Relaxed surfaces of ScPtIn (P-62m)

Miller indices refer to the conventional cell with roughly a = 7.6 Å, c = 3.5 Å. A slab's termination, or an adsorbate's site, needn't be the most stable one. Unless it was free, the lattice is the bulk crystal's, which may come from another functional.

A (11-21) slab (12 In, 12 Pt and 12 Sc atoms), relaxed in r2SCAN with the first 18 atoms held:
36
Lattice="8.3437 0 0 -1.9357 8.1161 0 0 0 23.9264" pbc="T T F"
Pt 7.153 2.015 10.029
Pt 0.3 7.426 10.029
Sc 5.039 0.036 10.288
Sc -1.134 4.91 10.288
In 4.661 3.023 10.732
In 1.859 5.235 10.732
Sc 1.613 2.043 10.8
In 6.152 7.791 11.202
Pt 4.472 5.664 11.318
Pt 3.727 1.198 12.608
Pt 0.3 3.903 12.608
Sc 6.53 1.924 12.867
Sc 0.356 6.798 12.867
In 6.152 4.911 13.311
In 3.35 7.123 13.311
Sc 3.104 3.931 13.379
In 1.234 1.563 13.781
Pt 5.963 7.553 13.897
Pt 5.453 0.094 7.768
Pt -1.173 5.326 7.768
In 2.927 1.131 7.891
Sc 5.651 2.865 7.915
In 0.421 3.11 7.891
Sc 1.476 6.162 7.915
In 4.563 5.779 8.432
Sc 6.404 8.112 8.353
Pt 2.917 3.694 8.692
Pt 5.245 3.114 15.192
Pt 1.813 5.824 15.192
Sc 3.787 0.738 15.335
Sc -0.161 3.855 15.335
Sc 4.616 5.846 15.755
In 6.868 0.98 16.062
In -0.64 6.908 16.062
Pt 1.189 1.506 16.426
In 2.81 3.559 16.547

A (11-21) slab (24 In, 24 Pt and 24 Sc atoms), relaxed in r2SCAN with the first 26 atoms held:
72
Lattice="8.3437 0 0 3.8714 16.2322 0 0 0 25.2159" pbc="T T F"
Pt 0.745 2.579 11.318
Pt 7.598 7.989 11.318
Pt 2.681 10.695 11.318
Pt 9.534 16.105 11.318
Sc 3.549 1.852 11.578
Sc 7.654 5.094 11.578
Sc 5.484 9.968 11.578
Sc 9.59 13.21 11.578
In 2.304 4.769 12.021
In 5.106 6.981 12.021
In 4.24 12.885 12.021
In 7.042 15.098 12.021
Sc 2.058 7.961 12.089
Sc 3.994 16.077 12.089
In 6.597 2.213 12.491
In 8.532 10.329 12.491
Pt 4.917 4.34 12.608
Pt 6.853 12.456 12.608
Pt 2.236 0.69 13.897
Pt 9.089 6.101 13.897
Pt 4.172 8.806 13.897
Pt 11.025 14.217 13.897
Sc 0.801 3.206 14.157
Sc 6.975 8.08 14.157
Sc 2.737 11.322 14.157
Sc 8.911 16.196 14.157
Pt 7.678 0.813 7.584
Pt 3.97 1.83 9.049
Pt 7.589 4.721 9.045
In 1.486 0.766 9.141
Pt 5.899 9.916 9.056
Pt 9.539 12.747 9.06
Sc 1.89 3.86 9.202
In 9.204 6.909 9.173
Sc 6.104 7.152 9.204
In 3.375 8.876 9.186
Sc 3.853 11.945 9.21
In 11.125 14.948 9.151
Sc 8.03 15.283 9.208
Sc 6.84 1.918 9.575
Sc 8.777 10.004 9.637
In 4.99 4.253 9.71
In 6.933 12.354 9.722
Pt 3.348 6.322 9.994
Pt 5.288 14.443 10
In 6.599 5.075 14.532
In 5.75 10.987 14.525
In 3.808 2.842 14.583
Sc 3.556 6.046 14.571
In 8.57 13.187 14.568
Sc 5.512 14.177 14.623
In 8.04 0.379 14.964
Pt 8.349 10.548 15.225
In 10.037 8.43 15.255
Pt 6.39 2.502 15.356
Pt 2.275 4.197 16.458
Sc 8.498 5.996 16.543
Pt 5.68 6.875 16.452
Pt 4.226 12.253 16.461
Pt 7.641 14.969 16.457
Sc 2.28 1.109 16.585
Sc 4.428 9.362 16.553
Sc 10.595 14.26 16.591
Sc 5.01 4.251 17.031
Sc 7.02 12.229 17.022
In 7.473 8.938 17.306
In 10.126 11.12 17.275
In 5.378 0.829 17.356
In 8.22 3.039 17.411
In 3.066 6.691 17.518
Pt 8.057 0.328 17.632
In 5.214 14.517 17.807

A (10-11) slab (12 In, 12 Pt and 12 Sc atoms), relaxed in r2SCAN with the first 14 atoms held:
36
Lattice="7.5617 0 0 3.7808 7.4379 0 0 0 27.0082" pbc="T T F"
In 1.031 0.937 11.402
Pt 3.781 0.587 11.59
Sc 3.02 3.345 12.108
Pt 7.562 3.345 12.108
Pt 3.781 6.103 12.625
In 8.592 5.752 12.814
Sc 6.052 1.042 13.348
In 5.501 4.181 13.66
Sc 6.052 7.32 13.973
In 8.592 2.609 14.507
Pt 3.781 2.259 14.695
Sc 3.02 5.017 15.213
Pt 7.562 5.017 15.213
Pt 7.562 0.337 15.73
In 5.49 0.584 7.578
Sc 6.103 3.97 8.051
In 4.678 6.678 8.224
Pt 7.383 6.353 8.661
Pt 7.588 1.685 8.847
Sc 2.915 1.581 9.122
In 8.716 4.065 9.492
Pt 3.893 4.34 9.596
Sc 9.861 6.686 10.332
In 5.563 2.393 10.566
Sc 6.087 5.607 10.921
In 8.556 7.426 15.902
Sc 6.063 2.764 16.363
In 5.551 5.965 16.782
Sc 2.275 1.585 17.1
Pt 3.914 3.979 17.746
In 8.75 4.34 17.771
Sc 10.496 6.81 18.162
Pt 7.6 6.73 18.406
Pt 7.347 2.087 18.511
In 4.68 1.666 19.146
Sc 6.144 4.411 19.233

A (30-32) slab (24 In, 24 Pt and 24 Sc atoms), relaxed in r2SCAN:
72
Lattice="7.5617 0 0 0 16.837 0 0 0 25.0459" pbc="T T F"
In 0.963 16.357 7.209
In 0.817 4.577 7.749
Sc 2.365 13.69 7.716
Pt 0.183 1.93 7.785
In 1.86 10.346 7.787
Sc 2.893 2.051 7.904
Pt 3.634 16.206 7.939
Pt 3.548 4.892 8.053
Sc 2.202 7.273 8.378
In 4.708 9.174 8.612
In 5.573 3.225 8.779
Pt 3.867 11.734 8.933
In 5.105 14.125 8.922
Sc 5.879 6.378 9.021
Pt 0.202 14.495 9.11
Pt 7.496 8.805 9.178
Sc 6.774 11.51 9.171
Sc 6.113 0.14 9.349
Sc 2.37 15.978 10.176
In 1.066 1.952 10.331
Pt 3.842 1.631 10.407
Pt 7.466 4.394 10.381
Sc 3.076 4.407 10.549
In 1.765 12.686 10.466
Pt 3.744 7.225 10.599
Sc 2.213 9.58 10.855
In 0.925 6.827 10.958
In 4.729 11.427 11.495
Pt 3.881 13.982 11.525
Sc 6.022 8.711 11.554
Sc 6.814 13.962 11.702
Pt 7.51 11.136 11.814
Pt 0.023 16.728 11.793
Sc 6.07 2.429 12.016
In 5.589 5.589 11.978
In 4.82 16.46 12.112
In 1.039 4.148 12.934
Sc 2.289 1.342 13.03
In 1.808 15.02 13.068
Pt 3.729 9.472 13.231
Pt 3.804 3.88 13.253
Sc 3.033 6.646 13.344
Pt 0.1 6.626 13.521
Sc 2.241 11.897 13.492
In 0.948 9.182 13.551
In 4.706 13.781 14.088
Sc 5.993 11.029 14.191
Pt 7.525 13.384 14.447
Sc 6.857 16.202 14.497
Pt 0.061 2.14 14.639
In 5.546 7.922 14.58
In 4.847 1.819 14.715
Pt 3.685 16.214 14.665
Sc 6.151 4.63 14.87
Sc 2.332 3.631 15.697
Pt 3.983 6.113 15.936
Sc 2.993 9.098 15.875
Pt 3.716 11.803 15.868
Sc 2.099 14.23 16.025
In 1.324 6.483 16.124
Pt 0.087 8.874 16.113
In 1.792 0.546 16.267
In 0.927 11.435 16.434
Sc 5.982 13.335 16.668
Pt 7.329 15.716 16.993
Sc 6.674 1.72 17.142
Pt 7.415 4.402 17.107
Pt 3.964 1.841 17.26
Sc 6.146 6.919 17.33
In 5.641 10.262 17.259
In 4.597 16.031 17.297
In 4.744 4.251 17.837

A (20-21) slab (15 In, 15 Pt and 15 Sc atoms), relaxed in r2SCAN with the first 15 atoms held:
45
Lattice="7.5617 0 0 3.7808 9.6249 0 0 0 26.181" pbc="T T F"
Sc 3.02 5.169 11.049
Pt 7.562 5.169 11.049
In 8.592 2.662 11.158
Pt 3.781 2.392 11.449
Sc 6.052 9.534 11.532
In 5.501 6.462 12.249
Pt 7.562 0.907 13.049
Sc 6.052 3.39 12.966
In 4.811 0.636 13.341
Pt 7.562 7.754 13.449
Sc 10.582 7.754 13.449
In 8.592 5.247 13.557
Pt 3.781 4.976 13.849
Sc 2.271 2.493 13.932
In 5.501 9.046 14.649
In 5.652 0.931 7.541
In 8.465 4.85 8.379
Sc 9.872 7.59 8.42
In 4.811 9.45 8.382
Pt 3.637 5.221 8.543
Pt 7.67 2.302 8.628
Sc 2.981 2.331 8.845
Pt 7.502 9.278 9.014
Sc 5.991 6.856 9.259
In 5.612 3.751 9.709
Sc 6.128 0.743 10.626
Pt 3.782 7.93 10.65
In 8.559 7.674 10.99
Sc 6.053 5.987 15.379
Pt 7.568 3.526 15.516
In 4.796 3.212 15.697
Sc 6.806 0.777 15.814
Pt 3.706 0.763 15.892
In 8.602 7.917 15.872
Pt 3.786 7.592 16.286
Sc 2.347 5.14 16.39
In 1.794 2.15 17.301
Pt 7.465 6.242 17.711
Sc 5.963 8.671 17.651
Sc 6.719 3.564 18.067
Pt 3.926 3.609 18.208
Pt 7.364 0.6 18.333
In 4.645 1.006 18.532
In 4.81 6.052 18.538
Sc 9.806 7.833 18.475
